Relaxed structures: Pm-3m CuAu3(110) on P-3m1 CaMg2N2(10-11)

5 cells of CuAu3(110) on 5 of CaMg2N2(10-11), with [1-1-1] along [2-1-1-3]; the film is strained by +4.6% and +0.8% in the plane and −2.2% along its normal. The learned potential PET-MAD placed the film on the substrate, for up to three pairs of terminations. DFT then relaxed up to 6 Å on each side of the interface, with the rest of the substrate held and the rest of the film rigid, and the same atoms of each slab alone.

The interface (75 Au, 35 Ca, 25 Cu, 70 Mg and 70 N atoms), relaxed in r2SCAN+rVV10:
275
Lattice="1.7616 6.768 0 -15.8542 6.768 0 0 0 44.8" pbc="T T F"
Mg -3.527 2.345 6.53
Mg -0.004 2.345 6.53
Mg -12.335 9.113 6.53
Mg -8.811 9.113 6.53
Mg -5.288 9.113 6.53
N -5.287 3.3 7.066
N -1.764 3.3 7.066
N -14.095 10.068 7.066
N -10.572 10.068 7.066
N -7.049 10.068 7.066
Ca -10.565 5.347 7.168
Ca -7.042 5.347 7.168
Ca -3.519 5.347 7.168
Ca 0.004 5.347 7.168
Ca -12.327 12.115 7.168
N -0.003 0.382 7.501
N -12.334 7.15 7.501
N -8.811 7.15 7.501
N -5.288 7.15 7.501
N -1.764 7.15 7.501
Mg -1.765 1.321 8.159
Mg -14.096 8.089 8.159
Mg -10.573 8.089 8.159
Mg -7.05 8.089 8.159
Mg -3.527 8.089 8.159
Mg -8.808 3.795 9.114
Mg -5.285 3.795 9.114
Mg -1.762 3.795 9.114
Mg -14.093 10.563 9.114
Mg -10.57 10.563 9.114
N -10.569 4.746 9.781
N -7.046 4.746 9.781
N -3.523 4.746 9.781
N 0 4.746 9.781
N -12.331 11.514 9.781
Ca -12.332 6.635 9.983
Ca -8.809 6.635 9.983
Ca -5.285 6.635 9.983
Ca -1.762 6.635 9.983
Ca -14.093 13.403 9.983
N -1.762 1.786 10.195
N -14.093 8.554 10.195
N -10.57 8.554 10.195
N -7.046 8.554 10.195
N -3.523 8.554 10.195
Mg -3.524 2.745 10.814
Mg 0 2.745 10.814
Mg -12.331 9.514 10.814
Mg -8.808 9.514 10.814
Mg -5.285 9.514 10.814
Mg -10.569 5.176 11.86
Mg -7.046 5.176 11.86
Mg -3.523 5.176 11.86
Mg 0 5.176 11.86
Mg -12.331 11.944 11.86
N -12.331 6.133 12.517
N -8.808 6.133 12.517
N -5.285 6.132 12.517
N -1.762 6.132 12.517
N -14.093 12.9 12.517
Ca -1.762 1.266 12.696
Ca -14.093 8.034 12.696
Ca -10.569 8.034 12.696
Ca -7.046 8.034 12.696
Ca -3.523 8.034 12.696
N -7.046 3.167 12.875
N -3.523 3.167 12.875
N 0 3.167 12.875
N -12.331 9.935 12.875
N -8.808 9.935 12.875
Mg -8.808 4.124 13.531
Mg -5.285 4.124 13.531
Mg -1.762 4.124 13.531
Mg -14.093 10.892 13.531
Mg -10.569 10.892 13.531
Mg -12.331 6.551 14.584
Mg -8.808 6.551 14.584
Mg -5.285 6.551 14.584
Mg -1.762 6.551 14.584
Mg -14.093 13.319 14.584
N -14.093 7.508 15.24
N -10.569 7.508 15.24
N -7.046 7.508 15.24
N -3.523 7.508 15.24
N 0 7.508 15.24
Ca -3.523 2.642 15.419
Ca 0 2.641 15.419
Ca -12.331 9.409 15.419
Ca -8.808 9.409 15.419
Ca -5.285 9.409 15.419
N -8.808 4.543 15.598
N -5.285 4.543 15.598
N -1.762 4.543 15.598
N -14.093 11.311 15.598
N -10.569 11.311 15.598
Mg -10.569 5.5 16.254
Mg -7.046 5.5 16.254
Mg -3.523 5.5 16.254
Mg 0 5.5 16.254
Mg -12.331 12.268 16.254
Mg -1.762 1.159 17.308
Mg -14.093 7.927 17.308
Mg -10.569 7.927 17.308
Mg -7.046 7.927 17.308
Mg -3.523 7.927 17.308
N -3.523 2.115 17.964
N 0 2.115 17.964
N -12.331 8.883 17.964
N -8.808 8.883 17.964
N -5.285 8.883 17.964
Ca -8.808 4.017 18.143
Ca -5.285 4.017 18.143
Ca -1.762 4.017 18.143
Ca -14.093 10.785 18.143
Ca -10.569 10.785 18.143
N -10.569 5.918 18.322
N -7.046 5.918 18.322
N -3.523 5.918 18.322
N 0 5.918 18.322
N -12.331 12.686 18.322
Mg 0 0.107 18.978
Mg -12.331 6.875 18.978
Mg -8.808 6.875 18.978
Mg -5.285 6.875 18.978
Mg -1.762 6.875 18.978
Mg -3.506 2.526 20.043
Mg -12.341 9.303 20.027
Mg -8.828 9.325 20.002
Mg 0 2.518 20.054
Mg -5.28 9.306 20.051
N -10.57 10.278 20.601
N -5.28 3.506 20.714
N -1.777 3.474 20.697
N -14.093 10.241 20.678
N -7.036 10.278 20.678
Ca -10.564 5.434 20.848
Ca -7.066 5.439 20.838
Ca -3.503 5.394 20.871
Ca 0.026 5.379 20.88
Ca -12.331 12.19 20.852
N -12.333 7.291 21.048
N -8.818 7.291 21.016
N 0.013 0.52 21.065
N -5.306 7.304 21.06
N -1.756 7.271 21.058
Mg -14.082 8.221 21.745
Mg -10.574 8.227 21.691
Mg -3.48 8.231 21.705
Mg -7.136 8.284 21.678
Mg -1.747 1.399 21.756
Mg -10.533 10.71 22.614
Mg -1.747 3.876 22.724
Mg -8.786 3.999 22.72
Mg -14.023 10.681 22.724
Mg -5.32 3.959 22.774
N -10.564 4.925 23.294
N 0.016 4.875 23.272
N -12.284 11.687 23.277
N -3.514 4.853 23.423
N -7.049 4.952 23.494
Ca -5.431 6.917 23.473
Ca -12.342 6.662 23.726
N -10.506 8.795 23.666
N -7.03 8.801 23.699
N -3.573 8.79 23.683
N -1.722 1.923 23.823
Ca -1.632 6.551 23.836
N -14.034 8.763 23.816
Ca -14.02 13.397 23.807
Ca -9.033 6.735 23.861
Mg -8.796 9.78 24.354
Mg -3.559 2.83 24.456
Mg 0.034 3.142 24.501
Mg -5.346 9.745 24.525
Mg -12.077 9.874 24.491
Cu -4.011 5.339 25.239
Cu -6.836 5.341 25.477
Cu -1.586 1.47 25.732
Au -3.75 7.936 25.71
Cu -13.857 8.575 25.712
Au -7.148 7.96 25.905
Au -13.908 11.281 26.181
Cu -10.738 4.615 26.529
Au -2.296 3.999 26.568
Au -11.83 7.004 26.64
Au -9.867 8.877 26.639
Au -0.351 5.884 26.829
Au -5.214 3.712 26.922
Au -8.339 3.617 26.985
Au -9.019 6.32 27.178
Au -11.399 11.084 27.218
Au 0.145 2.807 27.291
Au -5.219 6.503 27.323
Au -14.546 6.753 27.281
Au -3.45 1.529 27.459
Au -12.965 8.959 28.387
Cu -7.377 7.758 28.534
Au -2.825 5.969 28.65
Cu -4.117 8.658 28.673
Au -0.909 0.725 28.76
Au -6.887 4.951 28.831
Au -8.847 10.122 28.849
Cu -13.903 11.562 28.798
Cu -1.901 3.296 28.944
Cu -11.662 5.856 28.88
Au -4.376 4.036 29.929
Au -10.513 8.148 29.895
Au -0.447 5.392 29.977
Au -9.303 5.56 30.033
Au -14.163 6.853 30.04
Au -6.386 9.579 30.029
Au -11.491 10.794 30.041
Au 0.624 2.728 30.067
Au -5.319 6.796 30.105
Au -1.578 8.075 30.151
Cu -0.855 0.763 31.43
Au -1.912 3.471 31.43
Cu -6.844 4.824 31.43
Au -11.777 6.178 31.43
Cu -2.969 6.178 31.43
Au -7.901 7.531 31.43
Cu -12.834 8.885 31.43
Au -4.026 8.885 31.43
Cu -8.958 10.239 31.43
Au -13.89 11.592 31.43
Au -3.321 1.44 32.813
Au 0.554 2.794 32.813
Au -4.378 4.147 32.813
Au -9.31 5.501 32.813
Au -0.503 5.501 32.813
Au -14.243 6.855 32.813
Au -5.435 6.855 32.813
Au -10.367 8.208 32.813
Au -6.492 9.562 32.813
Au -11.424 10.915 32.813
Au -0.859 0.767 34.206
Cu -1.915 3.476 34.205
Au -6.848 4.827 34.206
Cu -11.779 6.183 34.205
Au -2.973 6.181 34.206
Cu -7.904 7.536 34.205
Au -12.838 8.888 34.206
Cu -4.029 8.89 34.205
Au -8.962 10.242 34.206
Cu -13.893 11.597 34.205
Au -3.331 1.461 35.542
Au 0.544 2.814 35.542
Au -4.377 4.133 35.543
Au -9.32 5.522 35.542
Au -0.501 5.486 35.543
Au -14.241 6.84 35.543
Au -5.445 6.875 35.542
Au -10.366 8.194 35.543
Au -6.49 9.547 35.543
Au -11.434 10.936 35.542
Cu -0.854 0.771 37.029
Au -1.911 3.475 37.026
Cu -6.843 4.832 37.029
Au -11.776 6.182 37.026
Cu -2.968 6.185 37.029
Au -7.9 7.536 37.026
Cu -12.832 8.892 37.029
Au -4.025 8.89 37.026
Cu -8.957 10.246 37.029
Au -13.889 11.597 37.026
Au 0.559 2.717 38.264
Au -4.378 4.24 38.262
Au -9.306 5.425 38.264
Au -0.503 5.593 38.262
Au -5.43 6.778 38.264
Au -14.243 6.947 38.262
Au -1.555 8.132 38.264
Au -10.368 8.301 38.262
Au -6.492 9.654 38.262
Au -11.42 10.839 38.264

The strained slab of Pm-3m CuAu3(110) alone (75 Au and 25 Cu atoms), relaxed in r2SCAN+rVV10:
100
Lattice="1.7616 6.768 0 -15.8542 6.768 0 0 0 25.6" pbc="T T F"
Cu -0.822 0.729 6.826
Au -1.884 3.451 6.773
Cu -6.81 4.793 6.826
Au -11.739 6.15 6.779
Cu -2.959 6.186 6.826
Au -7.892 7.53 6.775
Cu -12.815 8.872 6.826
Au -3.998 8.868 6.785
Cu -8.938 10.229 6.827
Au -13.881 11.585 6.782
Au 0.587 2.721 7.764
Au -4.356 4.188 7.765
Au -9.265 5.434 7.769
Au -0.503 5.535 7.774
Au -5.417 6.792 7.767
Au -14.217 6.883 7.773
Au -1.519 8.147 7.775
Au -10.364 8.247 7.77
Au -6.477 9.593 7.775
Au -11.401 10.854 7.77
Au -0.833 0.748 9.377
Cu -1.893 3.458 9.365
Au -6.822 4.809 9.377
Cu -11.764 6.169 9.368
Au -2.947 6.164 9.377
Cu -7.878 7.513 9.366
Au -12.812 8.871 9.377
Cu -4.007 8.87 9.372
Au -8.936 10.224 9.376
Cu -13.865 11.576 9.37
Au -3.302 1.439 10.631
Au 0.573 2.794 10.627
Au -4.352 4.117 10.628
Au -9.293 5.5 10.629
Au -0.475 5.471 10.63
Au -14.218 6.826 10.631
Au -5.415 6.852 10.629
Au -10.34 8.178 10.629
Au -6.466 9.532 10.631
Au -11.403 10.914 10.63
Cu -0.831 0.747 12.024
Au -1.888 3.454 12.024
Cu -6.82 4.807 12.024
Au -11.753 6.161 12.024
Cu -2.945 6.161 12.024
Au -7.877 7.515 12.024
Cu -12.81 8.868 12.024
Au -4.002 8.868 12.024
Cu -8.934 10.222 12.024
Au -13.866 11.575 12.024
Au -3.297 1.423 13.407
Au 0.578 2.777 13.407
Au -4.354 4.131 13.407
Au -9.287 5.484 13.407
Au -0.479 5.484 13.407
Au -14.219 6.838 13.407
Au -5.411 6.838 13.407
Au -10.343 8.191 13.407
Au -6.468 9.545 13.407
Au -11.4 10.899 13.407
Au -0.835 0.75 14.8
Cu -1.891 3.459 14.799
Au -6.824 4.811 14.8
Cu -11.755 6.166 14.799
Au -2.949 6.164 14.8
Cu -7.88 7.52 14.799
Au -12.813 8.871 14.8
Cu -4.005 8.873 14.799
Au -8.938 10.225 14.8
Cu -13.869 11.58 14.799
Au -3.307 1.444 16.136
Au 0.569 2.797 16.136
Au -4.353 4.116 16.137
Au -9.296 5.505 16.136
Au -0.477 5.47 16.137
Au -14.217 6.823 16.137
Au -5.421 6.858 16.136
Au -10.342 8.177 16.137
Au -6.466 9.53 16.137
Au -11.41 10.919 16.136
Cu -0.83 0.754 17.622
Au -1.887 3.458 17.62
Cu -6.819 4.815 17.622
Au -11.752 6.166 17.62
Cu -2.944 6.168 17.622
Au -7.876 7.519 17.62
Cu -12.809 8.876 17.622
Au -4.001 8.873 17.62
Cu -8.933 10.229 17.622
Au -13.866 11.58 17.62
Au 0.583 2.701 18.858
Au -4.354 4.223 18.856
Au -9.282 5.408 18.858
Au -0.479 5.577 18.856
Au -5.406 6.761 18.858
Au -14.219 6.93 18.856
Au -1.531 8.115 18.858
Au -10.344 8.284 18.856
Au -6.468 9.637 18.856
Au -11.396 10.822 18.858

The interface (75 Au, 35 Ca, 25 Cu, 70 Mg and 70 N atoms), relaxed in r2SCAN+rVV10:
275
Lattice="1.7616 6.768 0 -15.8542 6.768 0 0 0 46.08" pbc="T T F"
Mg -3.527 2.345 6.842
Mg -0.004 2.345 6.842
Mg -12.335 9.113 6.842
Mg -8.811 9.113 6.842
Mg -5.288 9.113 6.842
N -5.287 3.3 7.378
N -1.764 3.3 7.378
N -14.095 10.068 7.378
N -10.572 10.068 7.378
N -7.049 10.068 7.378
Ca -10.565 5.347 7.481
Ca -7.042 5.347 7.481
Ca -3.519 5.347 7.481
Ca 0.004 5.347 7.481
Ca -12.327 12.115 7.481
N -0.003 0.382 7.813
N -12.334 7.15 7.813
N -8.811 7.15 7.813
N -5.288 7.15 7.813
N -1.764 7.15 7.813
Mg -1.765 1.321 8.472
Mg -14.096 8.089 8.472
Mg -10.573 8.089 8.472
Mg -7.05 8.089 8.472
Mg -3.527 8.089 8.472
Mg -8.808 3.795 9.427
Mg -5.285 3.795 9.427
Mg -1.762 3.795 9.427
Mg -14.093 10.563 9.427
Mg -10.57 10.563 9.427
N -10.569 4.746 10.093
N -7.046 4.746 10.093
N -3.523 4.746 10.093
N 0 4.746 10.093
N -12.331 11.514 10.093
Ca -12.332 6.635 10.295
Ca -8.809 6.635 10.295
Ca -5.285 6.635 10.295
Ca -1.762 6.635 10.295
Ca -14.093 13.403 10.295
N -1.762 1.786 10.507
N -14.093 8.554 10.507
N -10.57 8.554 10.507
N -7.046 8.554 10.507
N -3.523 8.554 10.507
Mg -3.524 2.745 11.127
Mg 0 2.745 11.127
Mg -12.331 9.514 11.127
Mg -8.808 9.514 11.127
Mg -5.285 9.514 11.127
Mg -10.569 5.176 12.173
Mg -7.046 5.176 12.173
Mg -3.523 5.176 12.173
Mg 0 5.176 12.173
Mg -12.331 11.944 12.173
N -12.331 6.133 12.829
N -8.808 6.133 12.829
N -5.285 6.132 12.829
N -1.762 6.132 12.829
N -14.093 12.9 12.829
Ca -1.762 1.266 13.008
Ca -14.093 8.034 13.008
Ca -10.569 8.034 13.008
Ca -7.046 8.034 13.008
Ca -3.523 8.034 13.008
N -7.046 3.167 13.187
N -3.523 3.167 13.187
N 0 3.167 13.187
N -12.331 9.935 13.187
N -8.808 9.935 13.187
Mg -8.808 4.124 13.843
Mg -5.285 4.124 13.843
Mg -1.762 4.124 13.843
Mg -14.093 10.892 13.843
Mg -10.569 10.892 13.843
Mg -12.331 6.551 14.896
Mg -8.808 6.551 14.896
Mg -5.285 6.551 14.896
Mg -1.762 6.551 14.896
Mg -14.093 13.319 14.896
N -14.093 7.508 15.553
N -10.569 7.508 15.553
N -7.046 7.508 15.553
N -3.523 7.508 15.553
N 0 7.508 15.553
Ca -3.523 2.642 15.732
Ca 0 2.641 15.732
Ca -12.331 9.409 15.732
Ca -8.808 9.409 15.732
Ca -5.285 9.409 15.732
N -8.808 4.543 15.911
N -5.285 4.543 15.911
N -1.762 4.543 15.911
N -14.093 11.311 15.911
N -10.569 11.311 15.911
Mg -10.569 5.5 16.567
Mg -7.046 5.5 16.567
Mg -3.523 5.5 16.567
Mg 0 5.5 16.567
Mg -12.331 12.268 16.567
Mg -1.762 1.159 17.62
Mg -14.093 7.927 17.62
Mg -10.569 7.927 17.62
Mg -7.046 7.927 17.62
Mg -3.523 7.927 17.62
N -3.523 2.115 18.276
N 0 2.115 18.276
N -12.331 8.883 18.276
N -8.808 8.883 18.276
N -5.285 8.883 18.276
Ca -8.808 4.017 18.455
Ca -5.285 4.017 18.455
Ca -1.762 4.017 18.455
Ca -14.093 10.785 18.455
Ca -10.569 10.785 18.455
N -10.569 5.918 18.634
N -7.046 5.918 18.634
N -3.523 5.918 18.634
N 0 5.918 18.634
N -12.331 12.686 18.634
Mg 0 0.107 19.29
Mg -12.331 6.875 19.29
Mg -8.808 6.875 19.29
Mg -5.285 6.875 19.29
Mg -1.762 6.875 19.29
Mg -0.006 2.534 20.332
Mg -12.341 9.311 20.341
Mg -3.529 2.529 20.36
Mg -8.785 9.305 20.351
Mg -5.288 9.31 20.353
N -5.299 3.514 20.997
N -1.774 3.475 20.988
N -14.101 10.253 20.968
N -10.548 10.271 20.971
Ca -10.56 5.415 21.149
N -7.041 10.258 21.057
Ca -7.084 5.404 21.196
Ca -3.551 5.385 21.187
Ca 0.023 5.391 21.171
Ca -12.302 12.178 21.187
N 0.007 0.518 21.337
N -12.342 7.326 21.357
N -8.794 7.308 21.359
N -5.29 7.268 21.37
N -1.762 7.271 21.38
Mg -1.727 1.419 22.001
Mg -14.135 8.236 22.014
Mg -3.534 8.213 22.018
Mg -10.579 8.286 21.984
Mg -7.012 8.257 22.044
Mg -1.724 3.894 23.024
Mg -14.05 10.71 22.993
Mg -5.414 3.895 23.067
Mg -10.441 10.695 23.059
Mg -8.924 3.872 23.212
N -10.581 5.146 23.507
N 0.025 4.89 23.609
N -12.292 11.702 23.598
N -3.543 4.842 23.681
N -7.125 4.931 23.708
Ca -8.865 6.799 23.793
Ca -12.341 6.838 23.871
N -1.748 1.969 23.997
Ca -1.678 6.654 23.951
N -3.627 8.729 23.998
N -10.525 8.777 24.028
Ca -5.274 6.762 24.064
N -7.087 8.687 24.141
N -14.05 8.822 24.059
Ca -14.055 13.353 24.198
Mg -3.629 2.793 24.598
Mg 0.073 3.089 24.807
Mg -12.192 9.911 24.755
Mg -5.288 9.524 24.957
Mg -8.871 9.159 25.252
Au -10.821 4.977 25.619
Au -7.434 5.271 25.839
Au -3.317 5.127 25.869
Au -1.827 1.452 26.086
Au -13.678 8.17 26.116
Au -12.252 12.185 26.925
Au -10.6 7.293 27.026
Au -6.591 8.062 26.962
Au -4.482 2.715 27.158
Au -0.701 4.437 27.182
Cu -9.19 3.926 27.268
Cu -1.868 6.876 27.322
Cu -5.452 5.538 27.358
Cu -11.561 9.689 27.375
Cu 0.196 2.043 27.545
Au 1.029 6.397 28.058
Au -9.82 11.603 28.245
Au -6.893 3.444 28.29
Au -8.058 6.141 28.353
Au -4.202 7.557 28.434
Au -8.951 8.909 28.373
Au -13.928 10.495 28.358
Au -3.153 4.865 28.518
Au -12.929 7.545 28.546
Au -2.149 2.163 28.652
Cu -0.464 4.017 29.835
Cu -10.352 6.865 29.768
Cu -6.561 8.177 29.756
Cu -12.422 12.24 29.77
Cu -4.506 2.781 29.873
Au -9.291 4.095 29.904
Au -1.499 6.695 29.933
Au -11.395 9.562 29.93
Au -5.521 5.477 29.967
Au -15.271 8.143 29.966
Au 0.983 6.014 31.055
Au -9.991 11.599 31.116
Au -6.855 3.364 31.153
Au -2.938 4.7 31.205
Au -7.937 6.168 31.168
Au -12.767 7.47 31.229
Au -3.985 7.461 31.202
Au -8.934 8.837 31.183
Au -13.848 10.185 31.183
Au -1.869 1.984 31.288
Au -4.344 2.719 32.571
Cu -9.276 4.073 32.571
Au -0.468 4.073 32.571
Cu -5.401 5.426 32.571
Au -10.333 6.78 32.571
Cu -1.525 6.78 32.571
Cu -15.265 8.133 32.571
Au -6.457 8.133 32.571
Cu -11.39 9.487 32.571
Au -12.447 12.194 32.571
Au -1.877 2.042 33.954
Au -6.81 3.396 33.954
Au -2.934 4.749 33.954
Au -7.867 6.103 33.954
Au 0.941 6.103 33.954
Au -12.799 7.457 33.954
Au -3.991 7.457 33.954
Au -8.924 8.81 33.954
Au -13.856 10.164 33.954
Au -9.981 11.517 33.954
Cu -4.356 2.798 35.324
Au -9.261 4.025 35.322
Cu -0.481 4.151 35.324
Au -5.385 5.378 35.322
Au -1.51 6.732 35.322
Cu -10.345 6.859 35.324
Au -15.25 8.086 35.322
Cu -6.47 8.212 35.324
Au -11.374 9.439 35.322
Cu -12.459 12.273 35.324
Au -1.925 2.161 36.593
Au -7.914 6.222 36.593
Au -4.038 7.576 36.593
Au -13.903 10.283 36.593
Au -10.028 11.636 36.593
Au -6.842 3.504 36.966
Au -2.966 4.858 36.966
Au 0.909 6.211 36.966
Au -12.831 7.565 36.966
Au -8.956 8.919 36.966
Cu -9.261 4.105 38.004
Cu -5.385 5.458 38.004
Cu -1.51 6.812 38.004
Cu -15.25 8.165 38.004
Cu -11.375 9.519 38.004
Au -4.317 2.706 38.064
Au -0.442 4.059 38.064
Au -10.307 6.766 38.064
Au -6.431 8.12 38.064
Au -12.421 12.181 38.064
Au -1.71 1.755 39.21
Au -7.7 5.816 39.21
Au -3.824 7.169 39.21
Au -13.689 9.876 39.21
Au -9.814 11.23 39.21

The strained slab of Pm-3m CuAu3(110) alone (75 Au and 25 Cu atoms), relaxed in r2SCAN+rVV10:
100
Lattice="1.7616 6.768 0 -15.8542 6.768 0 0 0 26.88" pbc="T T F"
Au -1.767 1.837 6.87
Au -7.755 5.89 6.872
Au -3.858 7.225 6.88
Au -13.73 9.938 6.877
Au -9.852 11.292 6.879
Au -4.368 2.756 7.974
Au -0.493 4.118 7.975
Cu -9.298 4.159 8.034
Cu -5.436 5.518 8.032
Au -10.363 6.823 7.976
Cu -1.539 6.862 8.03
Cu -15.307 8.237 8.037
Au -6.48 8.169 7.974
Cu -11.412 9.566 8.029
Au -12.467 12.224 7.973
Au -6.894 3.568 9.027
Au -3.025 4.927 9.02
Au 0.863 6.278 9.03
Au -12.896 7.632 9.021
Au -9.007 8.985 9.028
Au -1.976 2.221 9.482
Au -7.968 6.279 9.483
Au -4.095 7.637 9.486
Au -13.959 10.343 9.485
Au -10.082 11.698 9.486
Cu -4.39 2.812 10.699
Au -9.283 4.058 10.709
Cu -0.518 4.168 10.7
Au -5.406 5.408 10.706
Au -1.532 6.765 10.705
Cu -10.377 6.872 10.701
Au -15.272 8.119 10.71
Cu -6.509 8.229 10.698
Au -11.397 9.47 10.705
Cu -12.496 12.29 10.698
Au -6.805 3.366 11.969
Au -2.929 4.721 11.966
Au 0.945 6.074 11.97
Au -12.793 7.426 11.966
Au -8.92 8.781 11.968
Au -1.877 2.015 12.123
Au -7.863 6.075 12.124
Au -3.99 7.427 12.126
Au -13.853 10.135 12.125
Au -9.98 11.488 12.125
Au -4.372 2.756 13.422
Cu -9.305 4.11 13.422
Au -0.497 4.11 13.422
Cu -5.429 5.463 13.422
Au -10.362 6.817 13.422
Cu -1.554 6.817 13.422
Cu -15.294 8.171 13.422
Au -6.486 8.171 13.422
Cu -11.419 9.524 13.422
Au -12.476 12.232 13.422
Au -1.906 2.079 14.805
Au -6.839 3.433 14.805
Au -2.963 4.787 14.805
Au -7.896 6.14 14.805
Au 0.912 6.14 14.805
Au -12.828 7.494 14.805
Au -4.02 7.494 14.805
Au -8.953 8.848 14.805
Au -13.885 10.201 14.805
Au -10.009 11.555 14.805
Cu -4.385 2.835 16.175
Au -9.289 4.062 16.173
Cu -0.509 4.189 16.175
Au -5.414 5.416 16.173
Au -1.538 6.769 16.173
Cu -10.374 6.896 16.175
Au -15.279 8.123 16.173
Cu -6.499 8.249 16.175
Au -11.403 9.477 16.173
Cu -12.488 12.31 16.175
Au -1.953 2.199 17.444
Au -7.943 6.259 17.444
Au -4.067 7.613 17.444
Au -13.932 10.32 17.444
Au -10.057 11.674 17.444
Au -6.871 3.542 17.817
Au -2.995 4.895 17.817
Au 0.88 6.249 17.817
Au -12.86 7.602 17.817
Au -8.985 8.956 17.817
Au -4.346 2.743 18.915
Cu -9.29 4.142 18.854
Au -0.471 4.096 18.915
Cu -5.414 5.496 18.854
Au -10.335 6.804 18.915
Cu -1.539 6.849 18.854
Cu -15.279 8.203 18.854
Au -6.46 8.157 18.915
Cu -11.403 9.556 18.854
Au -12.449 12.218 18.915
Au -1.739 1.792 20.061
Au -7.729 5.853 20.061
Au -3.853 7.206 20.061
Au -13.718 9.914 20.061
Au -9.842 11.267 20.061
